Relaxed structures from a DFT study of the Te vacancy at the coherent twin boundary on (111) in ZnTe (F-43m)

They can include metastable forms and reference structures, such as a clean host or a free molecule. Learned potentials proposed many of the starting structures, and made any amorphous part.

A guest at one site (Te119Zn120), relaxed in r2SCAN:
239
Lattice="12.9704 -7.4884 0 0 14.9769 0 0 0 35.3345" pbc="T T T"
Zn 12.647 7.302 0.653
Te 6.499 -3.734 2.624
Te 10.765 -3.726 2.596
Te 4.367 0.032 2.614
Te 8.669 0.042 2.622
Te 2.211 3.767 2.614
Te 6.502 3.754 2.617
Te 10.842 3.835 2.604
Te 0.016 7.496 2.624
Te 4.371 7.487 2.622
Te 8.742 7.472 2.604
Te 2.155 11.186 2.596
Zn 11.381 6.572 2.674
Zn 6.542 -1.238 3.514
Zn 10.813 -1.219 3.503
Zn 12.914 2.509 3.508
Zn 8.701 2.562 3.494
Zn 2.199 6.284 3.514
Zn 6.569 6.254 3.494
Zn 8.629 9.929 3.508
Zn 4.351 9.974 3.503
Zn 4.365 2.52 3.553
Zn 12.968 -4.467 3.69
Zn 2.616 13.465 3.69
Te 10.908 6.298 5.868
Te 8.694 2.537 6.141
Te 6.544 6.261 6.141
Te 8.677 -4.984 6.152
Te 2.17 -1.234 6.206
Te 6.518 -1.227 6.16
Te 10.835 -1.237 6.152
Te 0.016 2.496 6.206
Te 4.378 2.528 6.176
Te 2.197 6.259 6.16
Te 0.022 10.007 6.152
Te 4.346 10.002 6.152
Zn 8.802 5.082 6.935
Zn 8.678 -2.493 7.044
Zn 2.231 1.288 7.044
Zn 6.551 1.275 7.047
Zn 10.837 1.267 7.033
Zn 4.38 5.036 7.047
Zn 12.884 5.032 7.017
Zn 10.799 8.642 7.017
Zn 2.18 8.762 7.044
Zn 6.516 8.752 7.033
Zn 4.369 -2.487 7.065
Zn 0.03 5.027 7.065
Te 8.697 5.021 9.629
Te 10.83 -6.238 9.678
Te 4.35 -2.482 9.711
Te 8.672 -2.487 9.7
Te 2.186 1.262 9.697
Te 6.518 1.267 9.701
Te 10.831 1.26 9.692
Te 0.025 5.009 9.711
Te 4.356 5.011 9.701
Te 2.182 8.753 9.7
Te 6.506 8.75 9.692
Te 0.012 12.498 9.678
Zn 8.672 -4.988 10.579
Zn 2.174 -1.241 10.579
Zn 6.516 -1.23 10.591
Zn 10.827 -1.231 10.591
Zn 0.012 2.503 10.579
Zn 4.351 2.512 10.584
Zn 8.68 2.538 10.564
Zn 6.538 6.248 10.564
Zn 2.192 6.258 10.591
Zn 10.828 6.252 10.589
Zn 0.017 10.004 10.579
Zn 4.347 9.992 10.591
Te 8.663 -4.986 13.227
Te 2.173 -1.241 13.226
Te 6.502 -1.238 13.235
Te 10.823 -1.238 13.235
Te 0.012 2.503 13.226
Te 4.338 2.505 13.23
Te 8.664 2.513 13.216
Te 2.178 6.25 13.235
Te 6.508 6.246 13.216
Te 10.822 6.248 13.232
Te 0.013 9.996 13.227
Te 4.339 9.992 13.235
Zn 6.503 -3.738 14.117
Zn 10.821 -3.737 14.116
Zn 0.012 0.007 14.116
Zn 4.335 0.007 14.114
Zn 8.662 0.018 14.112
Zn 2.174 3.75 14.114
Zn 6.502 3.754 14.112
Zn 10.821 3.753 14.118
Zn 0.015 7.5 14.116
Zn 4.346 7.492 14.112
Zn 8.661 7.495 14.118
Zn 2.174 11.24 14.116
Te 6.491 -3.742 16.765
Te 10.813 -3.741 16.764
Te 0.005 0.003 16.764
Te 4.327 0.003 16.762
Te 8.652 0.006 16.761
Te 2.166 3.746 16.762
Te 6.491 3.747 16.761
Te 10.813 3.747 16.765
Te 0.005 7.493 16.765
Te 4.332 7.49 16.761
Te 8.651 7.491 16.765
Te 2.166 11.235 16.764
Zn 4.328 -2.494 17.649
Zn 8.651 -2.491 17.649
Zn 6.489 1.251 17.649
Zn 0.004 4.995 17.649
Zn 4.328 4.994 17.649
Zn 2.168 8.738 17.649
Zn 10.812 -6.238 17.651
Zn 2.165 1.25 17.65
Zn 10.812 1.251 17.654
Zn 8.65 4.994 17.651
Zn 6.49 8.738 17.654
Zn 0.004 12.483 17.651
Te 8.641 -2.498 20.297
Te 12.965 -2.499 20.297
Te 2.157 1.245 20.298
Te 6.48 1.245 20.297
Te 10.802 1.245 20.301
Te 4.319 4.989 20.297
Te 8.642 4.989 20.299
Te 12.966 4.99 20.298
Te 2.157 8.732 20.297
Te 6.48 8.732 20.301
Te 10.804 8.734 20.298
Te 4.318 12.478 20.297
Zn 12.965 -4.996 21.185
Zn 6.478 -1.251 21.185
Zn 10.803 -1.252 21.186
Zn 4.317 2.492 21.185
Zn 8.639 2.494 21.188
Zn 12.965 2.492 21.184
Zn 2.156 6.235 21.185
Zn 6.479 6.234 21.188
Zn 10.803 6.237 21.185
Zn 4.317 9.981 21.186
Zn 8.641 9.982 21.184
Zn 2.156 13.726 21.185
Te 12.957 -5.002 23.832
Te 6.468 -1.256 23.833
Te 10.794 -1.259 23.833
Te 4.306 2.486 23.833
Te 8.627 2.49 23.836
Te 12.955 2.489 23.831
Te 2.147 6.229 23.833
Te 6.47 6.226 23.836
Te 10.794 6.232 23.833
Te 4.307 9.977 23.833
Te 8.633 9.975 23.831
Te 2.147 13.721 23.832
Zn 10.795 -3.757 24.726
Zn 4.306 -0.008 24.729
Zn 8.631 -0.009 24.72
Zn 12.955 -0.008 24.722
Zn 2.146 3.732 24.729
Zn 6.461 3.73 24.739
Zn 10.791 3.735 24.723
Zn 4.308 7.479 24.72
Zn 8.63 7.478 24.723
Zn 12.955 7.479 24.726
Zn 2.144 11.226 24.726
Zn 6.471 11.223 24.722
Te 10.79 -3.766 27.383
Te 4.296 -0.014 27.388
Te 8.624 -0.014 27.376
Te 12.947 -0.01 27.378
Te 2.136 3.728 27.388
Te 6.439 3.718 27.4
Te 10.779 3.73 27.38
Te 4.299 7.475 27.376
Te 8.62 7.47 27.38
Te 12.945 7.474 27.384
Te 2.134 11.227 27.383
Te 6.465 11.217 27.379
Zn 12.951 -5.013 28.287
Zn 6.462 -1.263 28.264
Zn 10.786 -1.266 28.258
Zn 4.276 2.468 28.317
Zn 8.616 2.482 28.268
Zn 12.943 2.487 28.273
Zn 2.137 6.228 28.264
Zn 6.457 6.221 28.268
Zn 10.782 6.225 28.273
Zn 4.296 9.974 28.258
Zn 8.625 9.966 28.273
Zn 2.134 13.722 28.287
Te 12.941 -5.019 30.936
Te 6.456 -1.264 30.908
Te 10.779 -1.272 30.901
Te 8.605 2.478 30.913
Te 12.934 2.489 30.919
Te 2.133 6.223 30.908
Te 6.449 6.213 30.913
Te 10.776 6.221 30.915
Te 4.288 9.971 30.901
Te 8.623 9.957 30.919
Te 2.124 13.717 30.936
Te 4.236 2.445 30.976
Zn 8.615 -2.519 31.782
Zn 12.941 -2.516 31.786
Zn 6.441 1.233 31.794
Zn 10.773 1.224 31.775
Zn 4.289 4.961 31.794
Zn 8.616 4.974 31.805
Zn 12.934 4.987 31.828
Zn 2.126 8.721 31.782
Zn 6.447 8.717 31.775
Zn 10.786 8.707 31.828
Zn 4.292 12.465 31.786
Zn 2.067 1.193 31.954
Te 8.618 -2.52 34.433
Te 12.952 -2.515 34.435
Te 6.43 1.23 34.443
Te 10.766 1.205 34.418
Te 4.28 4.953 34.443
Te 8.635 4.986 34.445
Te 2.127 8.723 34.433
Te 6.426 8.721 34.418
Te 4.298 12.474 34.435
Te 12.922 5.012 34.471
Te 10.802 8.685 34.471
Te 1.929 1.114 34.634
Zn 10.79 -3.791 35.254
Zn 4.227 0.01 35.271
Zn 8.602 -0.024 35.305
Zn 12.936 -0.015 35.305
Zn 2.122 3.656 35.271
Zn 6.476 3.739 35.296
Zn 10.806 3.684 35.31
Zn 4.281 7.462 35.305
Zn 8.593 7.517 35.309
Zn 2.112 11.24 35.254
Zn 6.455 11.211 35.305

A guest at one site (Te119Zn120), relaxed in r2SCAN:
239
Lattice="12.9704 -7.4884 0 0 14.9769 0 0 0 35.3345" pbc="T T T"
Te 12.955 -7.48 2.636
Te 6.47 -3.735 2.637
Te 10.795 -3.736 2.636
Te 4.307 0.008 2.635
Te 8.627 0.007 2.641
Te 12.953 0.012 2.635
Te 2.146 3.754 2.634
Te 6.467 3.753 2.635
Te 10.793 3.753 2.634
Te 4.308 7.503 2.64
Te 8.633 7.496 2.636
Te 2.147 11.243 2.635
Zn 8.632 -4.983 3.521
Zn 12.956 -4.983 3.524
Zn 2.146 -1.238 3.523
Zn 6.463 -1.242 3.532
Zn 10.792 -1.239 3.521
Zn 4.305 2.504 3.523
Zn 8.629 2.507 3.519
Zn 12.954 2.509 3.523
Zn 10.794 6.249 3.524
Zn 2.144 6.251 3.519
Zn 6.469 6.251 3.521
Zn 4.307 10.001 3.532
Te 8.624 -4.979 6.167
Te 12.948 -4.98 6.172
Te 2.133 -1.231 6.172
Te 6.447 -1.24 6.182
Te 10.783 -1.235 6.168
Te 4.294 2.505 6.17
Te 8.62 2.514 6.165
Te 12.948 2.517 6.17
Te 2.133 6.255 6.165
Te 6.461 6.257 6.168
Te 10.787 6.254 6.172
Te 4.297 10.014 6.182
Zn 10.784 1.266 7.047
Zn 4.296 5.005 7.047
Zn 10.784 -6.226 7.062
Zn 4.277 -2.469 7.107
Zn 8.617 -2.482 7.057
Zn 12.944 -2.484 7.063
Zn 2.133 1.257 7.076
Zn 6.46 1.262 7.054
Zn 8.623 5.01 7.063
Zn 12.948 5.013 7.076
Zn 2.138 8.752 7.054
Zn 6.458 8.755 7.057
Te 10.776 -6.222 9.716
Te 8.605 -2.479 9.713
Te 12.934 -2.489 9.72
Te 2.124 1.26 9.737
Te 6.455 1.265 9.71
Te 10.778 1.273 9.702
Te 4.286 5.007 9.702
Te 8.622 5.02 9.72
Te 12.941 5.019 9.737
Te 2.132 8.754 9.71
Te 6.449 8.764 9.713
Te 4.235 -2.445 9.776
Zn 8.616 -4.975 10.611
Zn 12.934 -4.987 10.633
Zn 6.441 -1.233 10.599
Zn 10.772 -1.224 10.579
Zn 4.291 2.512 10.592
Zn 8.614 2.519 10.588
Zn 12.94 2.516 10.592
Zn 2.125 6.257 10.588
Zn 6.446 6.26 10.579
Zn 10.786 6.269 10.633
Zn 4.288 10.015 10.599
Zn 2.066 -1.193 10.758
Te 8.635 -4.985 13.248
Te 6.429 -1.23 13.246
Te 10.765 -1.204 13.22
Te 4.297 2.503 13.238
Te 8.617 2.52 13.237
Te 12.951 2.516 13.238
Te 2.125 6.254 13.237
Te 6.425 6.256 13.22
Te 4.28 10.024 13.246
Te 12.922 -5.013 13.275
Te 10.802 6.293 13.275
Te 1.927 -1.113 13.436
Zn 6.475 -3.738 14.098
Zn 10.806 -3.683 14.111
Zn 4.225 -0.011 14.072
Zn 8.601 0.024 14.108
Zn 12.935 0.016 14.108
Zn 2.111 3.737 14.058
Zn 6.454 3.767 14.107
Zn 10.789 3.792 14.058
Zn 4.28 7.516 14.108
Zn 8.592 7.46 14.111
Zn 2.122 11.323 14.072
Zn 12.639 -7.297 14.799
Te 10.841 -3.832 16.74
Te 10.764 3.728 16.735
Te 2.154 3.791 16.735
Te 8.74 7.504 16.74
Zn 11.377 -6.568 16.825
Te 6.501 -3.754 16.755
Te 4.366 -0.032 16.75
Te 8.668 -0.041 16.759
Te 6.497 3.735 16.761
Te 0.014 7.483 16.761
Te 4.37 7.49 16.759
Te 2.211 11.211 16.75
Zn 8.7 -2.561 17.631
Zn 12.913 -2.508 17.645
Zn 6.54 1.238 17.65
Zn 10.812 1.22 17.642
Zn 4.35 5.004 17.642
Zn 8.627 5.048 17.645
Zn 2.198 8.694 17.65
Zn 6.568 8.723 17.631
Zn 4.364 -2.52 17.691
Zn 2.614 1.511 17.827
Zn 12.968 4.468 17.827
Te 10.91 -6.299 19.997
Te 4.379 -2.528 20.315
Te 8.695 -2.537 20.278
Te 2.171 1.233 20.344
Te 6.518 1.228 20.296
Te 10.834 1.237 20.291
Te 0.02 4.971 20.29
Te 4.346 4.976 20.291
Te 8.676 4.985 20.29
Te 2.196 8.718 20.296
Te 6.544 8.715 20.278
Te 0.018 12.48 20.344
Zn 8.803 -5.082 21.064
Zn 12.885 -5.032 21.145
Zn 10.8 6.334 21.145
Zn 2.232 -1.289 21.179
Zn 6.553 -1.274 21.178
Zn 10.835 -1.266 21.169
Zn 4.369 2.487 21.197
Zn 8.676 2.494 21.176
Zn 2.178 6.216 21.176
Zn 6.514 6.226 21.169
Zn 0.03 9.949 21.197
Zn 4.38 9.939 21.178
Te 8.7 -5.023 23.747
Te 2.184 -1.261 23.822
Te 6.519 -1.267 23.821
Te 10.831 -1.263 23.818
Te 0.015 2.479 23.796
Te 4.35 2.482 23.833
Te 8.67 2.485 23.822
Te 2.183 6.226 23.821
Te 6.509 6.229 23.818
Te 10.831 6.236 23.796
Te 0.026 9.969 23.833
Te 4.356 9.965 23.821
Zn 6.543 -3.778 24.676
Zn 10.825 -3.767 24.7
Zn 0.012 -0.007 24.705
Zn 4.353 -0.021 24.711
Zn 8.676 -0.011 24.713
Zn 2.172 3.727 24.699
Zn 6.513 3.739 24.716
Zn 10.829 3.744 24.7
Zn 0.019 7.467 24.716
Zn 4.347 7.469 24.713
Zn 8.675 7.485 24.7
Zn 2.195 11.217 24.711
Te 6.51 -3.759 27.343
Te 10.822 -3.754 27.358
Te 0.015 -0.008 27.362
Te 4.341 -0.011 27.366
Te 8.663 -0.006 27.369
Te 2.173 3.733 27.359
Te 6.5 3.737 27.37
Te 10.824 3.741 27.359
Te 0.014 7.48 27.37
Te 4.337 7.478 27.369
Te 8.662 7.482 27.358
Te 2.18 11.224 27.366
Zn 6.503 -1.265 28.249
Zn 4.347 9.978 28.249
Zn 8.663 -5.001 28.255
Zn 2.176 -1.256 28.255
Zn 10.822 -1.259 28.256
Zn 0.011 2.488 28.253
Zn 4.335 2.488 28.254
Zn 8.664 2.491 28.256
Zn 2.175 6.228 28.256
Zn 6.502 6.235 28.256
Zn 10.821 6.236 28.253
Zn 0.013 9.979 28.254
Te 8.652 -4.995 30.901
Te 2.166 -1.25 30.901
Te 6.491 -1.254 30.896
Te 10.813 -1.252 30.902
Te 0.004 2.494 30.9
Te 4.328 2.494 30.901
Te 8.653 2.494 30.902
Te 2.167 6.237 30.902
Te 6.491 6.239 30.902
Te 10.813 6.238 30.9
Te 0.004 9.982 30.901
Te 4.331 9.983 30.896
Zn 10.812 -6.242 31.787
Zn 4.328 -2.498 31.786
Zn 8.65 -2.499 31.789
Zn 2.165 1.246 31.787
Zn 6.489 1.244 31.784
Zn 10.813 1.245 31.788
Zn 0.004 4.99 31.788
Zn 4.328 4.991 31.788
Zn 8.651 4.991 31.788
Zn 2.168 8.735 31.784
Zn 6.49 8.735 31.789
Zn 0.003 12.479 31.787
Te 10.804 -6.237 34.435
Te 4.318 -2.493 34.434
Te 8.641 -2.493 34.437
Te 12.965 -2.492 34.436
Te 2.156 1.251 34.435
Te 6.48 1.25 34.433
Te 10.801 1.25 34.437
Te 4.318 4.998 34.437
Te 8.641 4.995 34.436
Te 12.965 4.996 34.435
Te 2.157 8.74 34.433
Te 6.48 8.74 34.437
Zn 12.964 -7.485 35.323
Zn 6.478 -3.74 35.324
Zn 10.803 -3.741 35.323
Zn 4.317 0.003 35.321
Zn 8.638 0.003 35.326
Zn 12.964 0.005 35.321
Zn 2.156 3.748 35.321
Zn 6.478 3.747 35.321
Zn 10.803 3.748 35.321
Zn 4.317 7.495 35.326
Zn 8.641 7.492 35.323
Zn 2.156 11.237 35.321
